Relaxed structures from a DFT study of one HF molecule in amorphous SiBCN with 8% H (modelled as Si28B24N54C8H10)

They can include metastable forms, forms that only their symmetry keeps from distorting, and reference structures, such as a clean host or a free molecule. Many lattices were held, and may come from another functional. Learned potentials proposed many of the starting structures, and made any amorphous part.

A cell of the film with one added HF (24 B, 8 C, 1 F, 11 H, 54 N and 28 Si atoms), relaxed in r2SCAN+rVV10:
126
Lattice="10.9012 0.1096 -0.1954 0.1128 10.5023 0.195 -0.1975 0.1943 11.1791" pbc="T T T"
N 1.048 0.58 -0.001
B 2.417 1.248 0.046
Si 7.835 2.068 0.094
N 7.613 3.767 0.12
N 5.041 3.9 0.127
B 7.395 7.073 0.098
H 8.489 4.271 0.254
N 0.3 7.458 0.254
Si 3.37 3.784 0.496
N 10.81 3.092 0.699
B 9.882 7.258 0.657
B 1.662 7.618 0.805
Si 9.971 1.519 0.931
Si 3.527 9.671 0.895
N 2.721 2.304 1.007
Si 6.358 4.514 1.12
N 7.063 6.066 1.073
N 5.229 9.804 1.147
B 6.148 8.685 1.179
B 1.113 10.517 1.569
N 8.458 1.814 1.736
N 3.176 4.896 1.712
N 10.631 0.197 1.813
B 1.902 5.516 1.915
N 9.569 6.847 2.04
N 1.991 6.984 2.038
B 0.356 3.445 2.185
N 0.709 4.865 2.282
N 6.93 8.29 2.35
C 2.517 10.386 2.318
Si 7.865 6.806 2.397
Si 2.365 1.882 2.601
C 5.703 4.308 2.975
H 6.93 8.972 3.104
B 8.389 1.953 3.159
Si 3.88 4.475 3.173
Si 10.726 6.045 3.151
Si 10.671 0.815 3.42
C 0.606 2.362 3.366
N 3.44 2.764 3.587
Si 2.348 7.089 3.701
N 7.71 5.853 3.782
N 9.016 0.902 4.025
N 7.779 3.022 3.996
B 6.349 5.331 4.02
Si 2.864 9.981 4.061
Si 6.05 2.727 4.224
N 0.704 7.173 4.212
N 3.104 5.62 4.253
N 3.295 8.37 4.276
Si 8.524 4.468 4.465
C 10.303 4.722 4.519
N 1.205 10.392 4.639
N 6.418 0.947 4.735
N 3.845 0.359 4.93
B 7.951 0.492 4.986
B 3.415 2.989 5.039
H 4.008 8.138 4.963
Si 0.558 3.118 5.124
H 9.402 7.041 5.064
B 5.273 0.227 5.383
N 5.953 5.514 5.383
N 4.813 3.31 5.463
B 0.703 9.634 5.602
N 2.191 3.535 5.691
B 0.537 7.275 5.69
H 3.289 0.271 5.799
Si 2.601 5.235 5.913
N 10.002 6.87 5.886
B 4.968 4.648 6.008
B 9.914 5.346 5.994
N 8.294 4.907 6.232
N 1.634 6.577 6.39
N 0.022 2.03 6.548
N 7.665 7.804 6.477
C 8.542 10.271 6.528
Si 7.07 6.186 6.559
C 0.249 8.812 6.596
Si 9.398 8.311 6.842
N 5.545 9.91 6.799
N 4.014 5.277 6.899
Si 9.587 1.096 7.017
B 8.89 3.863 7.169
Si 7.136 9.307 7.241
C 10.322 4.451 7.259
H 7.496 2.28 7.386
N 8.496 2.491 7.385
H 2.507 0.774 7.807
B 0.07 2.951 7.757
B 1.588 6.628 7.794
N 2.714 10.259 7.925
N 6.246 5.954 8.077
Si 1.097 9.472 8.123
Si 4.367 9.647 8.093
Si 4.556 6.297 8.188
F 5.665 2.482 8.258
N 1.6 5.291 8.359
N 4.163 7.991 8.407
B 0.162 5.023 8.541
N 10.733 10.734 8.486
N 9.556 7.874 8.58
H 6.814 6.277 8.859
C 1.399 7.763 8.861
N 7.308 8.835 8.942
H 5.945 2.203 9.152
N 0.167 2.665 9.23
B 2.433 5.135 9.489
B 8.477 8.148 9.458
N 5.272 10.086 9.5
N 3.612 5.986 9.624
Si 10.59 1.231 9.678
N 10.556 5.473 9.684
Si 3.023 7.655 9.732
Si -0.068 7.13 9.784
B 6.231 9.048 9.834
H 5.04 4.309 10.328
Si 0.296 3.887 10.549
N 2.007 4.269 10.509
N 9.065 1.459 10.566
Si 4.95 0.504 10.693
N 3.269 0.716 10.671
N 6.087 1.764 10.768
N 8.547 7.598 10.861
N 6.176 8.258 11.046
H 5.512 2.617 11.06
N 2.65 8.46 11.271

A cell of the film with one added HF (24 B, 8 C, 1 F, 11 H, 54 N and 28 Si atoms), relaxed in r2SCAN+rVV10:
126
Lattice="10.9703 0.2068 0.0665 0.2069 11.0566 -0.1775 0.0675 -0.1808 11.4606" pbc="T T T"
Si 3.749 2.142 0.029
B 9.998 6.784 -0.025
H 2.257 0.404 0.121
B 4.818 7.309 0.115
Si 7.481 7.033 0.251
H 7.652 10.574 0.542
N 8.969 4.26 0.573
N 1.982 6.036 0.635
N 6.878 2.056 0.837
Si 3.37 4.998 0.841
N 4.848 5.974 0.885
B 10.24 4.782 1.118
N 10.477 6.229 1.253
Si 7.928 3.24 1.382
N 0.111 3.496 1.531
B 6.091 5.567 1.644
B 0.891 6.043 1.621
N 4.14 2.101 1.705
B 1.419 3.308 2.031
C 7.26 6.524 1.973
Si 5.747 2.323 2.09
N 6.373 4.066 2.165
N 2.781 4.202 2.275
N 8.907 2.521 2.622
N 1.872 2.182 2.675
B 10.107 3.366 2.699
H 1.52 1.242 2.758
B 3.265 2.723 2.826
H 4.293 9.858 2.809
H 6.675 4.318 3.15
N 1.197 5.81 3.055
B 2.595 5.388 3.227
N 4.471 10.694 3.368
C 6.218 1.435 3.64
B 5.925 11.005 3.579
N 10.213 4.311 3.736
Si 7.246 6.723 3.825
Si 8.073 1.712 3.942
B 0.514 4.869 3.946
N 5.543 7.37 4.034
N 3.749 2.981 4.242
N 3.538 5.653 4.308
N 6.626 10.025 4.378
N 8.633 0.175 4.482
N 7.336 5.084 4.493
B 4.724 6.363 4.728
B 3.971 10.6 4.744
Si 8.899 4.395 4.814
Si 4.942 2.032 4.946
H 9.52 0.266 4.982
Si 5.512 8.793 4.981
B 7.906 10.383 5.023
N 1.302 4.33 5.082
N 8.289 2.821 5.247
Si 3.014 4.196 5.266
N 8.183 7.327 5.295
N 3.784 9.289 5.323
H 8.409 8.312 5.416
N 4.023 0.725 5.752
N 9.857 5.375 5.915
Si 6.467 4.754 5.992
N 5.309 6.023 6.061
C 5.835 3.008 6.196
B 7.295 2.45 6.29
Si 0.206 4.246 6.394
N 8.233 9.946 6.364
Si 8.804 6.408 6.745
H 9.135 10.308 6.677
C 5.75 8.582 6.79
N 10.424 3.002 7.001
N 3.328 4.112 6.994
B 3.675 0.727 7.135
B 5.648 7.053 7.061
Si 3.945 9.081 7.062
F 10.982 10.379 7.123
C 7.696 4.942 7.423
N 7.859 1.936 7.488
Si 4.69 3.178 7.638
Si 7.034 9.617 7.578
Si 8.852 3.337 7.726
N 3.379 10.645 7.759
H 0.484 0.883 7.852
C 0.957 4.7 8.033
H 10.703 9.939 8.002
N 4.043 1.674 8.14
B 2.517 4.766 8.056
N 9.663 7.139 8.131
N 3.437 7.912 8.23
N 6.303 0.122 8.303
N 5.552 6.537 8.435
Si 0.162 2.919 8.527
B 7.22 1.242 8.552
B 4.136 6.638 8.63
N 0.892 1.329 8.689
Si 6.583 5.241 8.931
Si 10.993 6.288 8.957
N 7.556 8.867 9.066
Si 4.807 0.356 9.153
C 5.441 3.79 9.225
N 9.549 3.418 9.295
C 3.271 5.467 9.301
Si 2.017 0.23 9.367
Si 9.078 8.228 9.43
N 10.407 9.427 9.394
B 0.814 8.751 9.618
N 1.021 7.311 9.706
Si 3.502 8.832 9.74
N 1.925 9.661 9.757
N 4.875 9.853 9.808
H 10.181 10.319 9.84
N 7.301 1.791 9.891
B 6.044 2.512 9.889
B 4.109 4.28 9.901
N 7.528 5.503 10.348
Si 8.998 4.576 10.414
N 10.343 5.635 10.377
Si 6.41 9.265 10.394
N 5.191 1.453 10.55
Si 2.333 6.529 10.535
N 2.58 0.917 10.875
N 3.633 7.64 10.961
B 6.728 0.989 11.122
N 3.57 3.619 11.087
N 9.06 7.633 11.133
N 7.076 10.588 11.24
N 6.141 7.802 11.282
